Relaxed crystal structures

Nb2Rh2B3 (P63/mmc), relaxed in r2SCAN:
{"group": "P6_3/mmc", "cell": {"a": 4.631, "c": 8.668}, "sites": [["Nb", "2a", 0, 0, 0], ["Nb", "2c", "1/3", "2/3", 0.25], ["Rh", "4f", "1/3", "2/3", 0.5819], ["B", "6h", 0.8749, 0.7498, 0.25]]}

Nb2Rh2B3 (Cmcm), relaxed in r2SCAN:
{"group": "Cmcm", "cell": {"a": 3.378, "b": 8.642, "c": 10.873}, "sites": [["Nb", "8f", 0, 0.2882, 0.1131], ["Rh", "4a", 0, 0, 0], ["Rh", "4c", 0, 1.001, 0.25], ["B", "4c", 0, 0.7051, 0.25], ["B", "8f", 0, 0.5967, 0.108]]}

Nb2Rh2B3 (Pmm2), relaxed in r2SCAN:
{"group": "Pmm2", "cell": {"a": 3.119, "b": 3.005, "c": 8.638}, "sites": [["Nb", "1a", 0, 0, 0.163], ["Nb", "1b", 0, 0.5, 0.8518], ["B", "1d", 0.5, 0.5, 0.0546], ["B", "1c", 0.5, 0, 0.958], ["Rh", "1d", 0.5, 0.5, 0.3888], ["Rh", "1c", 0.5, 0, 0.6577], ["B", "1a", 0, 0, 0.4735]]}

Nb2Rh2B3 (Pnma), relaxed in r2SCAN:
{"group": "Pnma", "cell": {"a": 13.234, "b": 3.096, "c": 7.891}, "sites": [["Nb", "4c", 0.1582, 0.25, 0.9929], ["Nb", "4c", 0.4673, 0.25, 0.7462], ["Rh", "4c", 0.1844, 0.25, 0.3705], ["Rh", "4c", 0.3555, 0.25, 0.1845], ["B", "4c", 0.4803, 0.25, 0.456], ["B", "4c", 0.0193, 0.25, 0.4686], ["B", "4c", 0.266, 0.25, 0.7027]]}

Nb2Rh2B3 (Cmc21), relaxed in r2SCAN:
{"group": "Cmc2_1", "cell": {"a": 3.221, "b": 8.782, "c": 11.267}, "sites": [["Nb", "4a", 0, 0.2846, 0.113], ["Rh", "4a", 0, 0.2736, 0.3828], ["Rh", "4a", 0, 0.0047, 0.0046], ["Nb", "4a", 0, 0.9952, 0.2649], ["B", "4a", 0, 0.7009, 0.2554], ["B", "4a", 0, 0.5796, 0.1271], ["B", "4a", 0, 0.6048, 0.4005]]}

Nb2Rh2B3 (C2/m), relaxed in r2SCAN:
{"group": "C2/m", "cell": {"a": 8.799, "b": 3.198, "c": 11.965, "beta": 108.39}, "sites": [["Nb", "4i", 0.1743, 0, 0.067], ["Nb", "4i", 0.95, 0, 0.2202], ["Rh", "4i", 0.2728, 0, 0.3217], ["Rh", "4i", 0.5982, 0, 0.4362], ["B", "4i", 0.4708, 0, 0.0755], ["B", "4i", 0.645, 0, 0.2012], ["B", "4i", 0.9177, 0, 0.4316]]}

Nb2Rh2B3 (C2/c), relaxed in r2SCAN:
{"group": "C2/c", "cell": {"a": 7.178, "b": 5.605, "c": 7.997, "beta": 101.86}, "sites": [["Nb", "8f", 0.0469, 0.248, 0.46], ["Rh", "8f", 0.2002, 0.5728, 0.2779], ["B", "8f", 0.2243, 0.8985, 0.4403], ["B", "4e", 0, 0.9011, 0.25]]}

Nb2Rh2B3 (P-3), relaxed in r2SCAN:
{"group": "P-3", "cell": {"a": 9.216, "c": 3.277}, "sites": [["Nb", "6g", 0.1308, 0.5041, 0.2474], ["Rh", "6g", 0.0363, 0.7724, 0.235], ["B", "1a", 0, 0, 0], ["B", "2d", "1/3", "2/3", 0.7485], ["B", "6g", 0.1614, 0.7196, 0.7434]]}

Nb2Rh2B3 (Pca21), relaxed in r2SCAN:
{"group": "Pca2_1", "cell": {"a": 5.959, "b": 4.724, "c": 11.331}, "sites": [["Nb", "4a", 0.6111, 0.3817, 0.113], ["Nb", "4a", 0.7582, 0.8733, 0.2658], ["Rh", "4a", 0.7509, 0.8959, 0.0061], ["Rh", "4a", 0.6155, 0.3888, 0.3823], ["B", "4a", 0.9638, 0.1363, 0.1282], ["B", "4a", 0.8969, 0.3541, 0.2541], ["B", "4a", 0.9476, 0.2023, 0.3998]]}

Nb2Rh2B3 (Pc), relaxed in r2SCAN:
{"group": "Pc", "cell": {"a": 11.374, "b": 4.71, "c": 6, "beta": 98.54}, "sites": [["Nb", "2a", 0.107, 0.3837, 0.892], ["Nb", "2a", 0.2596, 0.8679, 0.0838], ["Nb", "2a", 0.3999, 0.3776, 0.9722], ["Nb", "2a", 0.751, 0.8865, 0.9341], ["Rh", "2a", -0.0002, 0.8935, -0.0008], ["Rh", "2a", 0.5249, 0.8881, 0.1486], ["Rh", "2a", 0.6438, 0.3927, 0.0448], ["Rh", "2a", 0.8859, 0.388, 0.1045], ["B", "2a", 0.1231, 0.1401, 0.2466], ["B", "2a", 0.2525, 0.3541, 0.2198], ["B", "2a", 0.3974, 0.143, 0.3282], ["B", "2a", 0.5376, 0.2988, 0.319], ["B", "2a", 0.7622, 0.6297, 0.2875], ["B", "2a", 0.8946, 0.8109, 0.2694]]}

Nb2Rh2B3 (Pc), relaxed in r2SCAN:
{"group": "Pc", "cell": {"a": 22.658, "b": 4.714, "c": 6.02, "beta": 98.75}, "sites": [["Nb", "2a", 0.0536, 0.3847, 0.892], ["Nb", "2a", 0.129, 0.8715, 0.0837], ["Nb", "2a", 0.1985, 0.3765, 0.9724], ["Nb", "2a", 0.2715, 0.8719, 0.1654], ["Nb", "2a", 0.3435, 0.3761, 0.0555], ["Nb", "2a", 0.5188, 0.8869, 0.0193], ["Nb", "2a", 0.6971, 0.3865, 0.9771], ["Nb", "2a", 0.8749, 0.886, 0.9343], ["Rh", "2a", -0.0008, 0.8925, 0.0002], ["Rh", "2a", 0.4052, 0.8874, 0.2329], ["Rh", "2a", 0.4653, 0.3915, 0.1299], ["Rh", "2a", 0.6424, 0.8914, 0.0863], ["Rh", "2a", 0.8203, 0.3919, 0.0431], ["Rh", "2a", 0.5874, 0.3884, 0.1903], ["Rh", "2a", 0.7646, 0.8875, 0.1473], ["Rh", "2a", 0.942, 0.3866, 0.105], ["B", "2a", 0.0612, 0.1422, 0.2468], ["B", "2a", 0.1265, 0.352, 0.2225], ["B", "2a", 0.2003, 0.149, 0.3294], ["B", "2a", 0.2705, 0.3525, 0.3057], ["B", "2a", 0.3408, 0.1463, 0.4117], ["B", "2a", 0.4118, 0.2979, 0.4042], ["B", "2a", 0.5239, 0.6274, 0.3732], ["B", "2a", 0.7014, 0.1288, 0.3288], ["B", "2a", 0.88, 0.6302, 0.286], ["B", "2a", 0.5898, 0.8092, 0.3569], ["B", "2a", 0.7679, 0.3077, 0.3138], ["B", "2a", 0.9467, 0.8109, 0.2696]]}

Nb2Rh2B3 (Cm), relaxed in r2SCAN:
{"group": "Cm", "cell": {"a": 8.757, "b": 3.233, "c": 11.857, "beta": 108.7}, "sites": [["Nb", "2a", 0.174, 0, 0.072], ["Nb", "2a", 0.8227, 0, 0.9325], ["Nb", "2a", 0.048, 0, 0.7809], ["Nb", "2a", 0.6105, 0, 0.4237], ["Rh", "2a", 0.9525, 0, 0.1977], ["Rh", "2a", 0.2818, 0, 0.3166], ["Rh", "2a", 0.721, 0, 0.6718], ["Rh", "2a", 0.3941, 0, 0.5581], ["B", "2a", 0.4691, 0, 0.0698], ["B", "2a", 0.5274, 0, 0.9262], ["B", "2a", 0.6261, 0, 0.2095], ["B", "2a", 0.3513, 0, 0.7972], ["B", "2a", 0.9084, 0, 0.4369], ["B", "2a", 0.0767, 0, 0.5693]]}

Nb2Rh2B3 (Cm), relaxed in r2SCAN:
{"group": "Cm", "cell": {"a": 8.761, "b": 3.254, "c": 55.741, "beta": 91.16}, "sites": [["Nb", "2a", 0.283, 0, 0.0219], ["Nb", "2a", 0.9968, 0, 0.0519], ["Nb", "2a", 0.0043, 0, 0.1089], ["Nb", "2a", 0.0116, 0, 0.1659], ["Nb", "2a", 0.0187, 0, 0.2229], ["Nb", "2a", 0.0251, 0, 0.2804], ["Nb", "2a", 0.2911, 0, 0.0799], ["Nb", "2a", 0.2986, 0, 0.1372], ["Nb", "2a", 0.3057, 0, 0.1943], ["Nb", "2a", 0.3126, 0, 0.2513], ["Nb", "2a", 0.3189, 0, 0.3088], ["Nb", "2a", 0.6132, 0, 0.3789], ["Nb", "2a", 0.9109, 0, 0.4505], ["Nb", "2a", 0.2081, 0, 0.5218], ["Nb", "2a", 0.5056, 0, 0.593], ["Nb", "2a", 0.8031, 0, 0.6643], ["Nb", "2a", 0.1007, 0, 0.7355], ["Nb", "2a", 0.3983, 0, 0.8068], ["Nb", "2a", 0.6953, 0, 0.8782], ["Nb", "2a", 0.991, 0, 0.9501], ["Rh", "2a", 0.0007, 0, -0.0004], ["Rh", "2a", 0.0464, 0, 0.334], ["Rh", "2a", 0.3282, 0, 0.3578], ["Rh", "2a", 0.625, 0, 0.4287], ["Rh", "2a", 0.9225, 0, 0.5], ["Rh", "2a", 0.2199, 0, 0.5713], ["Rh", "2a", 0.5175, 0, 0.6425], ["Rh", "2a", 0.8151, 0, 0.7138], ["Rh", "2a", 0.1126, 0, 0.7851], ["Rh", "2a", 0.4095, 0, 0.8564], ["Rh", "2a", 0.7054, 0, 0.9278], ["Rh", "2a", 0.3446, 0, 0.4067], ["Rh", "2a", 0.6413, 0, 0.4777], ["Rh", "2a", 0.9386, 0, 0.549], ["Rh", "2a", 0.2362, 0, 0.6203], ["Rh", "2a", 0.5338, 0, 0.6916], ["Rh", "2a", 0.8314, 0, 0.7629], ["Rh", "2a", 0.1289, 0, 0.8341], ["Rh", "2a", 0.4249, 0, 0.9052], ["Rh", "2a", 0.7181, 0, 0.9764], ["B", "2a", 0.5817, 0, 0.025], ["B", "2a", 0.703, 0, 0.0512], ["B", "2a", 0.7075, 0, 0.1086], ["B", "2a", 0.715, 0, 0.1657], ["B", "2a", 0.7222, 0, 0.2228], ["B", "2a", 0.7298, 0, 0.2797], ["B", "2a", 0.5881, 0, 0.0805], ["B", "2a", 0.5952, 0, 0.1374], ["B", "2a", 0.6021, 0, 0.1944], ["B", "2a", 0.6088, 0, 0.2515], ["B", "2a", 0.6146, 0, 0.3078], ["B", "2a", 0.7131, 0, 0.336], ["B", "2a", 0.9058, 0, 0.3811], ["B", "2a", 0.2045, 0, 0.4525], ["B", "2a", 0.5022, 0, 0.5238], ["B", "2a", 0.7997, 0, 0.595], ["B", "2a", 0.0972, 0, 0.6663], ["B", "2a", 0.3949, 0, 0.7375], ["B", "2a", 0.6924, 0, 0.8088], ["B", "2a", 0.9886, 0, 0.8806], ["B", "2a", 0.2844, 0, 0.9529], ["B", "2a", 0.0176, 0, 0.4076], ["B", "2a", 0.3157, 0, 0.479], ["B", "2a", 0.6132, 0, 0.5503], ["B", "2a", 0.9105, 0, 0.6216], ["B", "2a", 0.2081, 0, 0.6928], ["B", "2a", 0.5054, 0, 0.7641], ["B", "2a", 0.8025, 0, 0.8355], ["B", "2a", 0.1008, 0, 0.9072], ["B", "2a", 0.4005, 0, 0.9793]]}

Nb2Rh2B3 (Pc), relaxed in r2SCAN:
{"group": "Pc", "cell": {"a": 11.537, "b": 4.715, "c": 5.882, "beta": 98.06}, "sites": [["Nb", "2a", 0, 0.1148, 0], ["Nb", "2a", 0.1735, 0.3728, 0.6914], ["Nb", "2a", 0.3508, 0.1184, 0.3875], ["Nb", "2a", 0.6534, 0.3828, 0.5376], ["Rh", "2a", 0.4414, 0.3921, 0.7727], ["Rh", "2a", 0.5491, 0.1108, 0.1575], ["Rh", "2a", 0.789, 0.11, 0.2121], ["Rh", "2a", 0.9031, 0.3955, 0.6064], ["B", "2a", 0.0289, 0.3646, 0.3562], ["B", "2a", 0.1449, 0.1238, 0.3223], ["B", "2a", 0.207, 0.1253, 0.0615], ["B", "2a", 0.3256, 0.3623, 0.0272], ["B", "2a", 0.6594, 0.1344, 0.8961], ["B", "2a", 0.7927, 0.3105, 0.8759]]}

Nb4Rh3B6 (Cc), relaxed in r2SCAN:
{"group": "Cc", "cell": {"a": 20.636, "b": 4.716, "c": 5.964, "beta": 94.42}, "sites": [["Nb", "4a", 0, 0.1144, 0], ["Nb", "4a", 0.0984, 0.3726, 0.6703], ["Nb", "4a", 0.1924, 0.1245, 0.3431], ["Nb", "4a", 0.3119, 0.8781, 0.5818], ["Rh", "4a", 0.2468, 0.3842, 0.7133], ["Rh", "4a", 0.3815, 0.6137, 0.2382], ["Rh", "4a", 0.4477, 0.8932, 0.6204], ["B", "4a", 0.0159, 0.3672, 0.3516], ["B", "4a", 0.0792, 0.1257, 0.3034], ["B", "4a", 0.1137, 0.1228, 0.0348], ["B", "4a", 0.1814, 0.3441, 0.9847], ["B", "4a", 0.3111, 0.6495, 0.9372], ["B", "4a", 0.3869, 0.8097, 0.9031]]}

Nb5Rh4B6 (Cc), relaxed in r2SCAN:
{"group": "Cc", "cell": {"a": 25.329, "b": 4.744, "c": 5.984, "beta": 101.67}, "sites": [["Rh", "4a", 0, 0.8937, 0], ["Nb", "4a", 0.0481, 0.3841, 0.902], ["Nb", "4a", 0.1174, 0.873, 0.1095], ["Nb", "4a", 0.1784, 0.3751, 0.0111], ["Nb", "4a", 0.2477, 0.8771, 0.2219], ["Rh", "4a", 0.2949, 0.3885, 0.116], ["Rh", "4a", 0.3388, 0.8855, 0.0112], ["Nb", "4a", 0.3883, 0.3808, 0.9035], ["Rh", "4a", 0.4496, 0.891, 0.0938], ["B", "4a", 0.0559, 0.141, 0.2598], ["B", "4a", 0.1136, 0.3541, 0.2468], ["B", "4a", 0.1834, 0.1461, 0.3739], ["B", "4a", 0.2431, 0.3583, 0.3601], ["B", "4a", 0.3886, 0.1376, 0.2609], ["B", "4a", 0.451, 0.305, 0.2607]]}
